Relaxed structures: Sr2AlO3H

Biaxial strain was applied to Sr2AlO3H in the (110) plane. Positive strain is tensile. Indices refer to the conventional cell of the ordered crystal (I4mm). The atoms and the rest of the lattice relaxed, so that the only stress is the imposed one.

Sr2AlO3H (I4mm), relaxed in r2SCAN+rVV10:
{"group": "I4mm", "cell": {"a": 3.745, "c": 12.775}, "sites": [["Al", "2a", 0, 0, 0.3783], ["H", "2a", 0, 0, 0.194], ["O", "2a", 0, 0, 0.5236], ["O", "4b", 0, 0.5, 0.357], ["Sr", "2a", 0, 0, 0.7249], ["Sr", "2a", 0, 0, 0.9999]]}

Sr2AlO3H (I4mm), -3% biaxial strain in the (110) plane, relaxed in r2SCAN:
{"group": "Fmm2", "cell": {"a": 5.15, "b": 5.366, "c": 12.455}, "sites": [["Al", "4a", 0, 0, 0.376], ["H", "4a", 0, 0, 0.1968], ["O", "4a", 0, 0, 0.5248], ["O", "8b", 0.25, 0.25, 0.3565], ["Sr", "4a", 0, 0, 0.0008], ["Sr", "4a", 0, 0, 0.7234]]}

Sr2AlO3H (I4mm), -3% biaxial strain in the (110) plane, relaxed in PBEsol:
{"group": "Fmm2", "cell": {"a": 5.143, "b": 5.365, "c": 12.288}, "sites": [["Al", "4a", 0, 0, 0.3744], ["H", "4a", 0, 0, 0.1988], ["O", "4a", 0, 0, 0.5257], ["O", "8b", 0.25, 0.25, 0.356], ["Sr", "4a", 0, 0, 0.0006], ["Sr", "4a", 0, 0, 0.7232]]}

Sr2AlO3H (I4mm), -3% biaxial strain in the (110) plane, relaxed in r2SCAN+rVV10:
{"group": "Fmm2", "cell": {"a": 5.137, "b": 5.353, "c": 12.391}, "sites": [["Al", "4a", 0, 0, 0.3755], ["H", "4a", 0, 0, 0.1973], ["O", "4a", 0, 0, 0.5251], ["O", "8b", 0.25, 0.25, 0.3564], ["Sr", "4a", 0, 0, 0.001], ["Sr", "4a", 0, 0, 0.7231]]}

Sr2AlO3H (I4mm), -1.5% biaxial strain in the (110) plane, relaxed in r2SCAN:
{"group": "Fmm2", "cell": {"a": 5.23, "b": 5.336, "c": 12.647}, "sites": [["Al", "4a", 0, 0, 0.3775], ["H", "4a", 0, 0, 0.1951], ["O", "4a", 0, 0, 0.5241], ["O", "8b", 0.25, 0.25, 0.3568], ["Sr", "4a", 0, 0, 0.0003], ["Sr", "4a", 0, 0, 0.7242]]}

Sr2AlO3H (I4mm), -1.5% biaxial strain in the (110) plane, relaxed in PBEsol:
{"group": "Fmm2", "cell": {"a": 5.223, "b": 5.332, "c": 12.478}, "sites": [["Al", "4a", 0, 0, 0.3758], ["H", "4a", 0, 0, 0.1975], ["O", "4a", 0, 0, 0.5251], ["O", "8b", 0.25, 0.25, 0.3563], ["Sr", "4a", 0, 0, 0], ["Sr", "4a", 0, 0, 0.7239]]}

Sr2AlO3H (I4mm), -1.5% biaxial strain in the (110) plane, relaxed in r2SCAN+rVV10:
{"group": "Fmm2", "cell": {"a": 5.216, "b": 5.323, "c": 12.583}, "sites": [["Al", "4a", 0, 0, 0.377], ["H", "4a", 0, 0, 0.1957], ["O", "4a", 0, 0, 0.5245], ["O", "8b", 0.25, 0.25, 0.3567], ["Sr", "4a", 0, 0, 0.0005], ["Sr", "4a", 0, 0, 0.7239]]}

Sr2AlO3H (I4mm), +1.5% biaxial strain in the (110) plane, relaxed in r2SCAN:
{"group": "Fmm2", "cell": {"a": 5.286, "b": 5.389, "c": 13.032}, "sites": [["Al", "4a", 0, 0, 0.62], ["H", "4a", 0, 0, 0.808], ["O", "4a", 0, 0, 0.4781], ["O", "8b", 0.25, 0.25, 0.1426], ["Sr", "4a", 0, 0, 0.0007], ["Sr", "4a", 0, 0, 0.2731]]}

Sr2AlO3H (I4mm), +1.5% biaxial strain in the (110) plane, relaxed in PBEsol:
{"group": "Fmm2", "cell": {"a": 5.277, "b": 5.382, "c": 12.858}, "sites": [["Al", "4a", 0, 0, 0.6217], ["H", "4a", 0, 0, 0.8052], ["O", "4a", 0, 0, 0.4768], ["O", "8b", 0.25, 0.25, 0.1432], ["Sr", "4a", 0, 0, 0.001], ["Sr", "4a", 0, 0, 0.2739]]}

Sr2AlO3H (I4mm), +1.5% biaxial strain in the (110) plane, relaxed in r2SCAN+rVV10:
{"group": "Fmm2", "cell": {"a": 5.272, "b": 5.375, "c": 12.966}, "sites": [["Al", "4a", 0, 0, 0.6205], ["H", "4a", 0, 0, 0.8075], ["O", "4a", 0, 0, 0.4775], ["O", "8b", 0.25, 0.25, 0.1427], ["Sr", "4a", 0, 0, 0.0006], ["Sr", "4a", 0, 0, 0.2737]]}

Sr2AlO3H (I4mm), +3% biaxial strain in the (110) plane, relaxed in r2SCAN:
{"group": "Fmm2", "cell": {"a": 5.267, "b": 5.469, "c": 13.225}, "sites": [["Al", "4a", 0, 0, 0.6191], ["H", "4a", 0, 0, 0.8093], ["O", "4a", 0, 0, 0.4797], ["O", "8b", 0.25, 0.25, 0.1424], ["Sr", "4a", 0, 0, 0.0011], ["Sr", "4a", 0, 0, 0.2712]]}

Sr2AlO3H (I4mm), +3% biaxial strain in the (110) plane, relaxed in PBEsol:
{"group": "Fmm2", "cell": {"a": 5.255, "b": 5.462, "c": 13.048}, "sites": [["Al", "4a", 0, 0, 0.6207], ["H", "4a", 0, 0, 0.8065], ["O", "4a", 0, 0, 0.4782], ["O", "8b", 0.25, 0.25, 0.143], ["Sr", "4a", 0, 0, 0.0014], ["Sr", "4a", 0, 0, 0.2723]]}

Sr2AlO3H (I4mm), +3% biaxial strain in the (110) plane, relaxed in r2SCAN+rVV10:
{"group": "Fmm2", "cell": {"a": 5.252, "b": 5.455, "c": 13.157}, "sites": [["Al", "4a", 0, 0, 0.6194], ["H", "4a", 0, 0, 0.8088], ["O", "4a", 0, 0, 0.479], ["O", "8b", 0.25, 0.25, 0.1424], ["Sr", "4a", 0, 0, 0.001], ["Sr", "4a", 0, 0, 0.272]]}

Sr2AlO3H (I4mm), +3% biaxial strain in the (110) plane, other dimensions held, relaxed in r2SCAN:
{"group": "Fmm2", "cell": {"a": 5.309, "b": 5.469, "c": 13.225}, "sites": [["Al", "4a", 0, 0, 0.619], ["H", "4a", 0, 0, 0.8091], ["O", "4a", 0, 0, 0.4798], ["O", "8b", 0.25, 0.25, 0.1424], ["Sr", "4a", 0, 0, 0.0014], ["Sr", "4a", 0, 0, 0.271]]}

Sr2AlO3H (I4mm), +3% biaxial strain in the (110) plane, other dimensions held, relaxed in PBEsol:
{"group": "Fmm2", "cell": {"a": 5.302, "b": 5.462, "c": 13.048}, "sites": [["Al", "4a", 0, 0, 0.6206], ["H", "4a", 0, 0, 0.8062], ["O", "4a", 0, 0, 0.4784], ["O", "8b", 0.25, 0.25, 0.143], ["Sr", "4a", 0, 0, 0.0018], ["Sr", "4a", 0, 0, 0.272]]}

Sr2AlO3H (I4mm), +3% biaxial strain in the (110) plane, other dimensions held, relaxed in r2SCAN+rVV10:
{"group": "Fmm2", "cell": {"a": 5.296, "b": 5.455, "c": 13.157}, "sites": [["Al", "4a", 0, 0, 0.6194], ["H", "4a", 0, 0, 0.8087], ["O", "4a", 0, 0, 0.4791], ["O", "8b", 0.25, 0.25, 0.1424], ["Sr", "4a", 0, 0, 0.0013], ["Sr", "4a", 0, 0, 0.2718]]}
